Relaxed point defects in CsSrP (Pnma)

Each is one defect in a periodic cell, named by the atoms that it adds and removes. Nearby atoms may have rearranged, and its site needn't be the most stable one. Unless it was free, the lattice is the bulk crystal's, which may come from another functional.

Sr in place of one P atom (Cs16P15Sr17, charge +1, atomic moments summing to 0.5 μB), loosely relaxed in r2SCAN:
48
Lattice="-9.2508 0 8.6891 -9.2508 0 -8.6891 0 -10.5903 8.6891" pbc="T T T"
Sr -10.616 -1.258 -4.952
P -7.527 -1.237 -4.985
Sr -7.95 -4.088 -3.652
P -10.982 -4.022 -3.346
Cs -13.975 -1.27 -2.823
Sr -6.813 -0.927 -2.019
Cs -10.051 -1.223 -1.363
Cs -9.441 -6.614 -1.338
P -6.258 -3.752 -1.054
Sr -12.583 -3.98 -0.638
Sr -6.004 -6.474 0.65
P -12.279 -6.676 0.842
Sr -15.293 -1.269 0.828
P -2.823 -1.318 1.003
P -12.295 -1.29 1.116
Cs -9.083 -3.802 1.249
Sr -5.918 -1.523 1.175
Cs -9.198 -9.252 1.338
Cs -13.866 -4.093 2.902
Cs -4.369 -4.021 3.113
P -7.576 -6.45 3.271
Sr -10.661 -6.463 3.526
Sr -10.367 -1.291 3.578
P -7.405 -1.312 3.708
Sr -8.035 -8.917 4.878
Sr -7.841 -3.995 5.101
Cs -13.279 -1.402 5.112
P -11.045 -9.098 5.242
P -10.911 -3.921 5.233
Cs -13.945 -6.575 5.741
Cs -4.699 -6.672 5.806
Cs -9.233 -1.335 7.314
Cs -9.543 -6.501 7.359
Sr -3.267 -9.399 7.935
P -15.59 -9.196 7.864
P -6.37 -3.961 7.881
Sr -12.482 -3.85 7.96
Sr -12.562 -9.156 8.075
Sr -6.076 -6.611 9.39
P -12.204 -6.508 9.645
Cs -9.064 -9.307 10.049
Cs -9.211 -3.916 10.143
Cs -4.496 -9.23 11.7
Cs -13.845 -9.127 11.667
P -7.528 -6.626 12.075
Sr -10.588 -6.687 12.321
Sr -7.809 -9.201 13.816
P -10.86 -9.279 13.986

Sr in place of one P atom (Cs16P15Sr17, charge +3), relaxed in r2SCAN:
48
Lattice="-9.2508 0 8.6891 -9.2508 0 -8.6891 0 -10.5903 8.6891" pbc="T T T"
P -7.505 -1.324 -5.298
Sr -10.548 -1.378 -5.071
Sr -7.83 -3.981 -3.757
P -10.873 -3.989 -3.469
Cs -14.04 -1.308 -3.111
Cs -4.713 -1.302 -2.974
Cs -9.365 -6.573 -1.394
Cs -9.316 -1.301 -1.384
P -6.289 -4.098 -1.12
Sr -12.45 -3.861 -0.828
Sr -6.001 -6.627 0.634
Sr -15.251 -1.321 0.641
Sr -5.836 -1.824 0.681
P -12.133 -6.587 0.872
P -2.886 -1.364 0.867
P -12.21 -1.325 0.889
Cs -9.071 -9.273 1.293
Cs -9.167 -3.967 1.313
Cs -13.21 -9.273 3.016
Cs -4.358 -4.078 2.986
Cs -13.602 -3.865 3.005
P -7.52 -1.124 3.169
P -7.496 -6.614 3.375
Sr -10.541 -6.572 3.613
Sr -10.594 -1.359 3.629
Sr -7.912 -9.256 4.908
Sr -7.812 -3.97 4.941
P -10.851 -3.957 5.206
P -10.85 -9.27 5.29
Cs -14.037 -6.643 5.567
Cs -4.653 -6.628 5.728
Cs -9.353 -6.64 7.321
Cs -9.357 -1.361 7.279
P -6.292 -3.85 7.585
P -15.632 -9.269 7.692
Sr -12.646 -9.275 7.8
Sr -12.442 -4.071 7.852
Sr -3.134 -9.274 7.981
Sr -5.826 -6.136 9.358
P -12.213 -6.617 9.584
Cs -9.147 -3.962 9.983
Cs -10.236 -9.261 10.18
Sr -7.018 -9.27 10.296
Cs -13.918 -9.265 11.62
P -7.53 -6.814 11.85
Sr -10.601 -6.577 12.313
Sr -7.994 -9.261 13.842
P -11.047 -9.261 13.903

Sr in place of one P atom (Cs16P15Sr17, charge +5), loosely relaxed in r2SCAN:
48
Lattice="-9.2508 0 8.6891 -9.2508 0 -8.6891 0 -10.5903 8.6891" pbc="T T T"
P -7.513 -1.388 -5.33
Sr -10.559 -1.403 -5.034
Sr -7.848 -4.039 -3.784
P -10.895 -4.033 -3.477
Cs -4.695 -1.309 -2.904
Cs -9.396 -6.535 -1.381
Cs -9.28 -1.399 -1.448
P -6.329 -4.114 -1.145
Sr -12.5 -3.816 -0.862
Sr -6.012 -6.638 0.616
Sr -15.249 -1.305 0.634
P -12.381 -6.689 0.875
Sr -5.878 -2.081 0.884
P -12.178 -1.298 0.869
P -3.006 -1.339 0.869
Cs -9.029 -9.298 1.229
Cs -9.284 -3.939 1.319
Cs -4.325 -4.202 3.063
Cs -13.522 -3.768 3.064
Cs -13.053 -9.304 3.151
P -7.536 -1.033 3.164
P -7.525 -6.578 3.343
Sr -10.565 -6.576 3.621
Sr -10.608 -1.253 3.592
Sr -7.923 -9.276 4.639
Sr -7.818 -3.908 4.857
P -10.863 -3.929 5.179
P -10.738 -9.267 5.374
Cs -14.068 -6.642 5.578
Cs -4.831 -1.312 5.608
Cs -4.683 -6.644 5.84
Cs -9.278 -6.516 7.212
Cs -9.325 -1.428 7.269
P -6.345 -3.813 7.524
P -15.644 -9.268 7.692
Sr -12.663 -9.265 7.809
Sr -12.483 -4.114 7.823
Sr -2.891 -9.308 8.012
P -12.188 -6.643 9.551
Sr -5.943 -5.789 9.594
Cs -9.975 -9.236 9.825
Cs -9.312 -3.967 10.015
Sr -6.738 -9.21 10.432
Cs -13.814 -9.259 11.591
P -7.593 -6.853 11.873
Sr -10.647 -6.674 12.295
P -11.08 -9.274 13.933
Sr -8.047 -9.244 13.891

Sr in place of one P atom (Cs16P15Sr17, charge -1, atomic moments summing to 0.5 μB), loosely relaxed in r2SCAN:
48
Lattice="-9.2508 0 8.6891 -9.2508 0 -8.6891 0 -10.5903 8.6891" pbc="T T T"
P -7.615 -1.424 -5.415
Sr -10.683 -1.395 -5.127
Sr -7.892 -3.936 -3.622
P -10.976 -4.012 -3.417
Cs -13.947 -1.302 -3.028
Cs -4.845 -1.246 -2.767
Cs -9.479 -1.306 -1.499
Cs -9.284 -6.547 -1.372
P -6.3 -4.104 -0.963
Sr -12.494 -3.897 -0.728
Sr -5.944 -6.672 0.685
Sr -15.191 -1.282 0.696
P -12.207 -6.546 0.872
P -2.867 -1.475 0.896
Sr -5.942 -1.767 0.991
P -12.124 -1.291 0.964
Cs -9.101 -9.302 1.18
Cs -9.152 -3.868 1.297
Cs -4.42 -4.177 3.045
P -7.62 -6.545 3.248
Cs -13.67 -3.71 3.16
Sr -10.695 -6.575 3.526
P -7.528 -1.381 3.571
Sr -10.575 -1.321 3.691
Sr -8.181 -9.271 4.496
P -11.165 -9.27 5.05
Sr -7.875 -4.034 5.038
P -10.946 -3.97 5.245
Cs -13.954 -6.653 5.676
Cs -4.678 -6.573 5.852
Cs -9.529 -6.642 7.202
Cs -9.263 -1.434 7.297
P -6.303 -3.831 7.723
P -15.524 -9.278 7.762
Sr -6.648 -9.116 7.802
Sr -12.496 -4.038 7.925
Sr -12.457 -9.28 7.952
Sr -2.899 -9.327 8.021
P -12.132 -6.66 9.642
Sr -5.97 -6.035 9.772
Cs -9.193 -4.085 9.994
Cs -9.198 -9.282 10.243
Cs -4.614 -9.269 11.53
Cs -13.736 -9.265 11.792
P -7.538 -6.575 12.3
Sr -10.571 -6.644 12.375
Sr -7.807 -9.282 13.797
P -10.824 -9.281 13.973

Sr in place of one P atom (Cs16P15Sr17, charge -3, atomic moments summing to 0.5 μB), relaxed in r2SCAN:
48
Lattice="-9.2508 0 8.6891 -9.2508 0 -8.6891 0 -10.5903 8.6891" pbc="T T T"
P -7.607 -1.432 -5.51
Sr -10.647 -1.405 -5.21
Sr -7.86 -3.903 -3.636
P -10.946 -3.973 -3.441
Cs -13.927 -1.28 -3.042
Cs -4.816 -1.293 -2.889
Cs -9.494 -1.36 -1.477
Cs -9.279 -6.527 -1.385
P -6.291 -4.109 -0.958
Sr -12.472 -3.898 -0.75
Sr -5.907 -6.666 0.689
Sr -15.147 -1.263 0.673
P -2.865 -1.455 0.838
P -12.092 -6.484 0.874
Sr -5.918 -1.734 0.952
P -12.101 -1.288 0.983
Cs -9.172 -9.237 1.162
Cs -9.119 -3.875 1.326
Cs -4.426 -4.139 3.072
Cs -13.638 -3.776 3.078
P -7.59 -6.566 3.245
Sr -10.649 -6.578 3.514
P -7.534 -1.387 3.605
Sr -10.593 -1.343 3.738
Sr -8.082 -9.334 4.563
P -11.113 -9.296 4.95
Sr -7.85 -4.032 5.064
P -10.933 -3.968 5.244
Cs -13.941 -6.649 5.654
Cs -4.793 -6.642 5.863
Cs -9.516 -6.629 7.112
Cs -9.273 -1.412 7.345
P -6.247 -3.803 7.71
P -15.473 -9.256 7.759
Sr -12.318 -9.267 7.91
Sr -12.49 -4.041 7.927
Sr -3.17 -9.267 8.047
Sr -7.102 -9.142 8.048
P -12.11 -6.648 9.64
Sr -5.906 -6.126 9.72
Cs -9.095 -4.177 9.943
Cs -9.378 -9.293 10.506
Cs -4.642 -9.275 11.535
Cs -13.725 -9.242 11.746
P -7.525 -6.579 12.332
Sr -10.595 -6.593 12.391
Sr -7.816 -9.277 13.841
P -10.873 -9.26 14.043

Sr in place of one P atom (Cs16P15Sr17, charge +2, atomic moments summing to 0.3 μB), loosely relaxed in r2SCAN:
48
Lattice="-9.2508 0 8.6891 -9.2508 0 -8.6891 0 -10.5903 8.6891" pbc="T T T"
P -7.505 -1.312 -5.298
Sr -10.545 -1.376 -5.077
Sr -7.828 -3.97 -3.733
P -10.883 -3.991 -3.473
Cs -14.027 -1.307 -3.113
Cs -4.673 -1.31 -3.008
Cs -9.361 -6.577 -1.393
Cs -9.335 -1.275 -1.377
P -6.272 -4.051 -1.093
Sr -12.445 -3.874 -0.817
Sr -6.003 -6.614 0.625
Sr -5.805 -1.68 0.642
Sr -15.255 -1.332 0.639
P -12.105 -6.549 0.873
P -2.815 -1.415 0.875
P -12.228 -1.326 0.883
Cs -9.077 -9.279 1.31
Cs -9.118 -3.954 1.302
Cs -13.271 -9.286 2.971
Cs -4.382 -4.056 2.955
Cs -13.626 -3.887 2.967
P -7.516 -1.181 3.197
P -7.498 -6.622 3.371
Sr -10.547 -6.575 3.595
Sr -10.582 -1.353 3.618
Sr -7.915 -9.249 4.965
Sr -7.82 -3.984 4.955
P -10.866 -3.952 5.189
P -10.882 -9.269 5.261
Cs -14.02 -6.644 5.564
Cs -4.632 -6.63 5.696
Cs -9.421 -6.647 7.303
Cs -9.349 -1.365 7.274
P -6.281 -3.884 7.603
P -15.632 -9.271 7.702
Sr -12.641 -9.278 7.799
Sr -12.439 -4.058 7.855
Sr -3.185 -9.283 8.039
Sr -5.843 -6.281 9.291
P -12.231 -6.614 9.584
Cs -9.124 -3.994 9.976
Cs -10.24 -9.264 10.182
Sr -7.077 -9.248 10.365
Cs -13.93 -9.262 11.631
P -7.507 -6.743 11.91
Sr -10.581 -6.585 12.312
Sr -7.966 -9.26 13.829
P -11.022 -9.264 13.931

Sr in place of one P atom (Cs16P15Sr17, charge +4, atomic moments summing to 0.2 μB), relaxed in r2SCAN:
48
Lattice="-9.2508 0 8.6891 -9.2508 0 -8.6891 0 -10.5903 8.6891" pbc="T T T"
P -7.51 -1.335 -5.307
Sr -10.563 -1.372 -5.079
Sr -7.833 -3.977 -3.76
P -10.879 -3.986 -3.48
Cs -14.046 -1.311 -3.094
Cs -4.686 -1.303 -2.959
Cs -9.346 -6.543 -1.406
Cs -9.331 -1.317 -1.398
P -6.306 -4.099 -1.125
Sr -12.459 -3.854 -0.839
Sr -5.999 -6.628 0.631
Sr -15.245 -1.321 0.638
Sr -5.86 -1.921 0.751
P -2.949 -1.329 0.85
P -12.201 -6.624 0.856
P -12.199 -1.328 0.886
Cs -9.045 -9.274 1.26
Cs -9.204 -3.967 1.313
Cs -4.342 -4.1 3.002
Cs -13.583 -3.845 3.023
Cs -13.183 -9.274 3.061
P -7.526 -1.101 3.178
P -7.503 -6.607 3.368
Sr -10.555 -6.577 3.605
Sr -10.597 -1.351 3.623
Sr -7.94 -9.261 4.791
Sr -7.816 -3.971 4.928
P -10.861 -3.961 5.202
P -10.832 -9.268 5.301
Cs -14.049 -6.635 5.585
Cs -4.641 -6.624 5.735
Cs -9.353 -6.62 7.298
Cs -9.335 -1.397 7.273
P -6.307 -3.849 7.572
P -15.626 -9.27 7.697
Sr -12.644 -9.271 7.806
Sr -12.454 -4.078 7.845
Sr -3.011 -9.274 7.978
Sr -5.855 -6.036 9.428
P -12.203 -6.614 9.58
Cs -9.178 -3.966 9.991
Cs -10.19 -9.258 10.149
Sr -6.951 -9.267 10.363
Cs -13.899 -9.266 11.594
P -7.541 -6.837 11.856
Sr -10.606 -6.586 12.307
P -11.055 -9.265 13.898
Sr -8.009 -9.26 13.877

Sr in place of one P atom (Cs16P15Sr17, charge -2, atomic moments summing to 0.3 μB), loosely relaxed in r2SCAN:
48
Lattice="-9.2508 0 8.6891 -9.2508 0 -8.6891 0 -10.5903 8.6891" pbc="T T T"
P -7.632 -1.419 -5.413
Sr -10.695 -1.4 -5.138
Sr -7.903 -3.927 -3.609
P -10.983 -4.014 -3.423
Cs -13.969 -1.302 -3.05
Cs -4.866 -1.228 -2.77
Cs -9.465 -1.298 -1.488
Cs -9.29 -6.565 -1.376
P -6.324 -4.113 -0.945
Sr -12.498 -3.874 -0.731
Sr -5.934 -6.675 0.691
Sr -15.172 -1.273 0.712
P -12.227 -6.559 0.828
P -2.822 -1.524 0.868
P -12.114 -1.281 0.947
Sr -5.913 -1.742 0.985
Cs -9.063 -9.311 1.216
Cs -9.15 -3.878 1.311
Cs -4.43 -4.154 3.031
Cs -13.659 -3.678 3.21
P -7.622 -6.589 3.258
Sr -10.711 -6.589 3.493
P -7.543 -1.401 3.571
Sr -10.606 -1.318 3.687
Sr -8.188 -9.289 4.584
P -11.182 -9.272 5.014
Sr -7.863 -4.063 5.041
P -10.923 -4 5.23
Cs -13.974 -6.651 5.653
Cs -4.643 -6.56 5.861
Cs -9.528 -6.636 7.213
Cs -9.255 -1.434 7.278
P -6.302 -3.799 7.732
P -15.525 -9.277 7.758
Sr -12.46 -9.284 7.923
Sr -6.618 -9.046 7.851
Sr -12.513 -4.052 7.896
Sr -2.872 -9.371 8.02
P -12.133 -6.669 9.626
Sr -5.961 -5.978 9.813
Cs -9.2 -4.077 9.992
Cs -9.186 -9.291 10.221
Cs -4.653 -9.273 11.535
Cs -13.73 -9.273 11.819
Sr -10.573 -6.649 12.35
P -7.554 -6.569 12.315
Sr -7.81 -9.289 13.791
P -10.818 -9.27 13.96

Sr in place of one Cs atom (Cs31P32Sr33, charge +1), relaxed in r2SCAN:
96
Lattice="9.2508 -10.5903 8.6891 -9.2508 -10.5903 8.6891 9.2508 -10.5903 -8.6891" pbc="T T T"
Sr 7.826 -11.873 -5.047
Sr 10.608 -14.513 -3.678
P 7.559 -14.533 -3.416
P 7.526 -9.266 -3.389
Cs 4.502 -17.214 -2.962
Cs 13.753 -17.221 -2.977
Cs 4.482 -11.893 -2.972
Cs 4.482 -6.638 -2.973
Cs 9.14 -17.191 -1.382
Cs 9.093 -11.93 -1.327
P 2.927 -14.536 -0.951
P 12.167 -14.544 -0.976
P 2.927 -3.996 -0.95
P 12.188 -19.856 -0.946
P 2.904 -9.266 -0.928
P 2.742 -19.856 -0.709
Sr 5.959 -19.856 -0.668
Sr 15.289 -19.856 -0.695
Sr 5.999 -14.535 -0.714
Sr 5.97 -9.265 -0.682
Sr 12.523 -17.213 0.683
Sr 3.3 -17.113 0.686
Sr 3.253 -11.913 0.715
Sr 3.253 -6.619 0.715
P 6.334 -17.2 0.923
P 6.327 -11.914 0.956
Cs 9.38 -19.856 1.34
Cs 0.079 -14.575 1.362
Cs 9.38 -14.57 1.382
Cs 0.12 -9.267 1.386
Cs 0.079 -3.958 1.362
Sr 0.697 -19.856 1.618
Cs 13.989 -19.857 2.948
Cs 4.764 -19.856 2.967
Cs 4.775 -14.538 2.985
Cs 4.738 -9.266 2.988
P 1.629 -22.306 3.289
P 1.629 -17.406 3.289
P 10.961 -22.5 3.383
P 10.961 -17.212 3.384
P 1.691 -11.943 3.42
P 1.691 -6.589 3.42
Sr 7.896 -22.493 3.634
Sr -1.425 -17.249 3.642
Sr 7.896 -17.22 3.634
Sr -1.371 -11.92 3.653
Sr 7.892 -11.915 3.655
Sr -1.371 -6.612 3.653
Sr 10.61 -25.143 5.05
Sr 10.609 -19.856 5.038
Sr 1.357 -14.609 5.011
Sr 10.61 -14.57 5.05
Sr 1.35 -9.266 5.06
Sr 1.325 -19.856 5.212
P 7.542 -25.135 5.277
P 7.539 -19.856 5.289
P -1.692 -14.589 5.273
P 7.543 -14.578 5.278
P -1.739 -9.266 5.318
P 7.547 -9.266 5.269
Cs 4.512 -22.477 5.7
Cs 4.512 -17.235 5.699
Cs -4.748 -11.908 5.728
Cs 4.502 -11.901 5.713
Cs 9.12 -27.799 7.336
Cs 9.138 -22.496 7.322
Cs 9.138 -17.215 7.324
Cs -0.112 -11.93 7.308
Cs 9.121 -11.913 7.337
Cs -0.159 -17.191 7.363
P 2.917 -14.579 7.713
P 2.934 -19.857 7.802
Sr 5.988 -25.145 7.97
Sr 6.002 -19.856 8.008
Sr -3.252 -14.587 7.975
Sr 5.988 -14.567 7.97
Sr 3.266 -22.51 9.407
Sr 3.266 -17.203 9.407
Sr -5.951 -12.009 9.375
Sr 3.271 -11.91 9.372
P 6.362 -27.814 9.621
P 6.336 -22.515 9.632
P -2.924 -17.207 9.646
P 6.336 -17.197 9.632
P -2.917 -11.921 9.613
P 6.361 -11.898 9.622
Cs 0.121 -19.858 10.094
Cs 0.13 -14.554 10.07
Cs 4.734 -19.857 11.648
Cs 4.746 -25.162 11.671
Cs -4.476 -14.584 11.674
Cs 4.746 -14.55 11.672
P 1.717 -22.495 12.127
P 1.717 -17.218 12.127
Sr -1.358 -17.207 12.344
Sr 1.333 -19.856 13.78

Cs in place of one Sr atom (Cs33P32Sr31, charge -1), relaxed in r2SCAN:
96
Lattice="9.2508 -10.5903 8.6891 -9.2508 -10.5903 8.6891 9.2508 -10.5903 -8.6891" pbc="T T T"
Sr 7.907 -11.922 -5.069
Sr 10.602 -14.615 -3.669
P 7.537 -14.565 -3.397
P 7.335 -9.266 -3.444
Cs 4.522 -17.203 -2.976
Cs 13.763 -17.21 -2.965
Cs 4.511 -11.876 -3.003
Cs 4.512 -6.661 -3.003
Cs 9.129 -17.2 -1.357
Cs 9.143 -11.826 -1.439
P 2.938 -14.518 -0.998
P 2.937 -4.012 -0.995
P 2.911 -19.857 -0.934
P 12.179 -19.857 -0.938
P 12.165 -14.552 -0.944
P 2.878 -9.266 -0.937
Sr 5.974 -19.858 -0.708
Sr 15.251 -19.858 -0.682
Sr 5.993 -14.536 -0.71
Sr 5.953 -9.268 -0.714
Sr 3.26 -17.14 0.636
Sr 12.503 -17.203 0.694
Sr 3.266 -11.916 0.702
Sr 3.267 -6.617 0.702
P 6.335 -17.202 0.918
P 6.342 -11.909 0.942
Cs 0.084 -14.485 1.308
Cs 9.35 -14.521 1.341
Cs 0.084 -4.047 1.311
Cs 9.355 -19.857 1.356
Cs 0.124 -9.266 1.393
Cs 0.208 -19.858 1.502
Cs 4.701 -19.854 2.881
Cs 13.953 -19.856 2.926
Cs 4.713 -14.569 2.984
Cs 4.725 -9.265 2.977
P 1.708 -22.781 3.223
P 1.707 -16.933 3.218
P 10.924 -22.502 3.383
P 10.924 -17.214 3.384
P 1.708 -11.869 3.403
P 1.708 -6.666 3.404
Sr 7.857 -22.507 3.633
Sr -1.343 -17.2 3.616
Sr 7.857 -17.207 3.633
Sr -1.364 -11.903 3.661
Sr 7.874 -11.922 3.661
Sr -1.364 -6.63 3.661
Sr 10.602 -25.136 5.041
Sr 10.586 -19.858 5.032
Sr 10.602 -14.579 5.042
Sr 1.35 -14.511 5.018
Cs 1.572 -19.854 5.075
Sr 1.361 -9.268 5.064
P 7.531 -25.137 5.295
P 7.491 -19.857 5.273
P -1.714 -14.558 5.292
P 7.531 -14.576 5.295
P -1.705 -9.267 5.311
P 7.534 -9.266 5.298
Cs 4.396 -22.438 5.75
Cs 4.398 -17.278 5.749
Cs -4.729 -11.926 5.712
Cs 4.512 -11.919 5.723
Cs 9.123 -22.48 7.303
Cs -0.111 -17.298 7.251
Cs 9.123 -17.237 7.302
Cs -0.12 -11.928 7.331
Cs 9.137 -27.813 7.365
Cs 9.138 -11.906 7.364
P 2.915 -14.571 7.744
Sr 5.98 -25.145 7.99
Sr -3.259 -14.589 7.979
Sr 5.981 -14.571 7.99
P 3.043 -19.857 8.142
Sr 6.023 -19.859 8.089
Sr -5.991 -11.982 9.328
Sr 3.254 -11.92 9.383
Sr 3.288 -22.534 9.486
Sr 3.288 -17.18 9.484
P 6.312 -27.793 9.624
P -2.909 -17.216 9.631
P -2.916 -11.924 9.608
P 6.313 -11.923 9.626
P 6.361 -22.541 9.672
P 6.361 -17.176 9.672
Cs 0.101 -14.6 10.031
Cs 0.117 -19.856 10.113
Cs 4.752 -25.174 11.691
Cs 4.7 -19.855 11.688
Cs -4.537 -14.55 11.675
Cs 4.753 -14.538 11.69
P 1.683 -17.196 12.15
P 1.683 -22.519 12.15
Sr -1.376 -17.201 12.35
Sr 1.348 -19.858 13.76

One Cs vacancy (Cs31P32Sr32, charge -1), relaxed in r2SCAN:
95
Lattice="9.2508 -10.5903 8.6891 -9.2508 -10.5903 8.6891 9.2508 -10.5903 -8.6891" pbc="T T T"
Sr 7.959 -11.797 -5.186
Sr 10.601 -14.564 -3.659
P 7.537 -14.531 -3.444
P 7.536 -9.268 -3.401
Cs 4.511 -17.197 -2.993
Cs 13.765 -17.216 -2.972
Cs 4.542 -11.926 -2.991
Cs 4.542 -6.605 -2.992
Cs 9.133 -17.197 -1.387
Cs 9.133 -11.895 -1.419
P 2.983 -19.857 -1.045
P 2.919 -9.267 -0.952
P 12.156 -19.858 -0.938
P 2.916 -14.584 -0.929
P 12.148 -14.558 -0.947
P 2.916 -3.949 -0.928
Sr 6.001 -19.856 -0.732
Sr 5.979 -14.568 -0.712
Sr 5.982 -9.266 -0.709
Sr 15.257 -19.857 -0.64
Sr 3.231 -17.286 0.694
Sr 12.47 -17.202 0.696
Sr 3.264 -11.918 0.684
Sr 3.264 -6.615 0.684
P 6.334 -17.215 0.931
P 6.332 -11.913 0.938
Cs 9.355 -19.859 1.372
Cs 0.118 -14.555 1.357
Cs 9.352 -14.532 1.36
Cs 0.104 -9.268 1.356
Cs 0.119 -3.981 1.355
Cs 4.754 -19.857 2.98
Cs 13.976 -19.859 2.973
Cs 4.718 -14.566 2.959
Cs 4.729 -9.268 2.971
P 1.76 -22.563 3.401
P 10.941 -22.521 3.42
P 1.76 -17.151 3.4
P 10.941 -17.193 3.421
P 1.699 -11.909 3.383
P 1.699 -6.625 3.384
Sr -1.291 -17.328 3.502
Sr 7.883 -22.522 3.647
Sr 7.883 -17.19 3.647
Sr -1.37 -11.924 3.623
Sr -1.369 -6.61 3.623
Sr 7.887 -11.91 3.679
Sr 1.355 -19.857 4.857
Sr 10.614 -19.857 5.042
Sr 1.35 -14.561 5.03
Sr 1.368 -9.267 5.029
Sr 10.591 -25.201 5.076
Sr 10.59 -14.511 5.077
P -1.714 -14.594 5.243
P 7.54 -25.167 5.302
P 7.547 -19.857 5.275
P 7.54 -14.546 5.302
P -1.694 -9.267 5.256
P 7.535 -9.266 5.3
Cs 4.5 -22.51 5.712
Cs 4.501 -17.202 5.712
Cs -4.741 -11.923 5.696
Cs 4.514 -11.904 5.717
Cs 9.14 -22.505 7.315
Cs -0.117 -17.225 7.269
Cs 9.14 -17.204 7.314
Cs -0.118 -11.922 7.301
Cs 9.164 -28.061 7.57
Cs 9.167 -11.644 7.576
P 2.906 -19.857 7.674
P 2.898 -14.566 7.741
Sr 5.973 -25.157 7.981
Sr 5.971 -19.857 7.964
Sr -3.27 -14.555 7.975
Sr 5.974 -14.556 7.981
Sr 3.247 -22.494 9.361
Sr 3.247 -17.219 9.361
Sr 3.221 -11.922 9.384
Sr -6.018 -11.838 9.384
P 6.248 -27.769 9.623
P 6.316 -22.496 9.615
P -2.919 -17.209 9.627
P 6.317 -17.218 9.615
P -2.916 -11.907 9.62
P 6.249 -11.945 9.623
Cs 0.092 -19.859 10.018
Cs 0.102 -14.595 10.048
Cs -4.532 -14.563 11.649
Cs 4.727 -25.157 11.658
Cs 4.737 -19.859 11.667
Cs 4.728 -14.562 11.658
P 1.698 -22.494 12.062
P 1.698 -17.218 12.062
Sr -1.364 -17.211 12.366
Sr 1.37 -19.856 13.696
